Relaxed surfaces of AlNbTe (P4/nmm)

Miller indices refer to the conventional cell with roughly a = 3.8 Å, c = 8.6 Å. A slab's termination, or an adsorbate's site, needn't be the most stable one. Unless it was free, the lattice is the bulk crystal's, which may come from another functional.

A (001) slab (4 Al, 4 Nb and 4 Te atoms), relaxed in r2SCAN:
12
Lattice="3.7596 0 0 0 3.7596 0 0 0 29.6" pbc="T T F"
Te 2.82 2.82 7.244
Nb 0.94 0.94 8.395
Al 2.82 0.94 10.513
Al 0.94 2.82 10.513
Nb 2.82 2.82 12.65
Te 0.94 0.94 13.679
Te 2.82 2.82 15.921
Nb 0.94 0.94 16.95
Al 2.82 0.94 19.088
Al 0.94 2.82 19.088
Nb 2.82 2.82 21.205
Te 0.94 0.94 22.356
